Relaxed point defects in InGaAs2 (P-42c)

Each is one defect in a periodic cell, named by the atoms that it adds and removes. Nearby atoms may have rearranged, and its site needn't be the most stable one. Unless it was free, the lattice is the bulk crystal's, which may come from another functional.

One In vacancy (As32Ga16In15, net moment 1.2 μB), relaxed in r2SCAN+rVV10:
63
Lattice="-11.749 0 0 0 -11.749 0 17.6235 17.6235 11.6729" pbc="T T T"
Ga -8.868 -8.873 0.032
In -5.874 -5.874 0
In 0 -5.874 0.002
Ga -2.881 -2.876 0.032
As -1.433 -1.262 1.225
As 1.433 1.262 1.225
As -7.492 -7.343 1.458
As -1.6 -7.341 1.458
As -4.257 -4.406 1.458
As 1.6 -4.408 1.458
As -7.483 -1.456 1.456
As -4.266 1.456 1.456
In -0.045 -2.846 2.814
Ga -2.863 -0.035 2.83
Ga 2.863 0.035 2.83
In 0.045 2.846 2.814
Ga -2.924 -5.873 2.918
Ga 2.924 -5.876 2.918
In -5.874 -2.931 2.921
In -5.875 2.931 2.921
As 1.601 -1.454 4.35
As -1.601 1.454 4.35
As -1.58 -4.388 4.353
As 4.273 -4.429 4.382
As -4.241 -1.441 4.359
As 4.241 1.441 4.359
As -4.273 4.429 4.382
As 1.58 4.388 4.353
Ga 2.93 -2.936 5.835
In 0 0 5.81
In 5.874 0 5.836
Ga -2.93 2.936 5.835
Ga 2.939 2.945 5.838
In 0 5.874 5.836
Ga 8.81 8.804 5.838
In 5.874 5.874 5.863
As 1.446 1.602 7.291
As 7.316 1.634 7.314
As 4.42 4.274 7.323
As 10.262 4.294 7.32
As 1.486 7.455 7.32
As 7.329 7.475 7.323
As 4.433 10.115 7.314
As 10.303 10.147 7.291
Ga 5.91 3.012 8.843
Ga 11.747 2.95 8.755
Ga 5.839 8.737 8.843
Ga 11.751 8.799 8.755
In 2.944 11.749 8.752
In 8.805 11.749 8.752
In 8.721 5.829 8.859
In 3.028 5.92 8.859
As 13.215 4.275 10.215
As 10.283 7.474 10.215
As 7.331 10.14 10.217
As 13.217 10.131 10.215
As 4.418 13.358 10.217
As 10.281 13.367 10.215
As 7.137 4.442 10.448
As 4.612 7.307 10.448
Ga 14.748 8.756 11.641
Ga 8.75 14.742 11.641
In 11.749 5.874 11.671
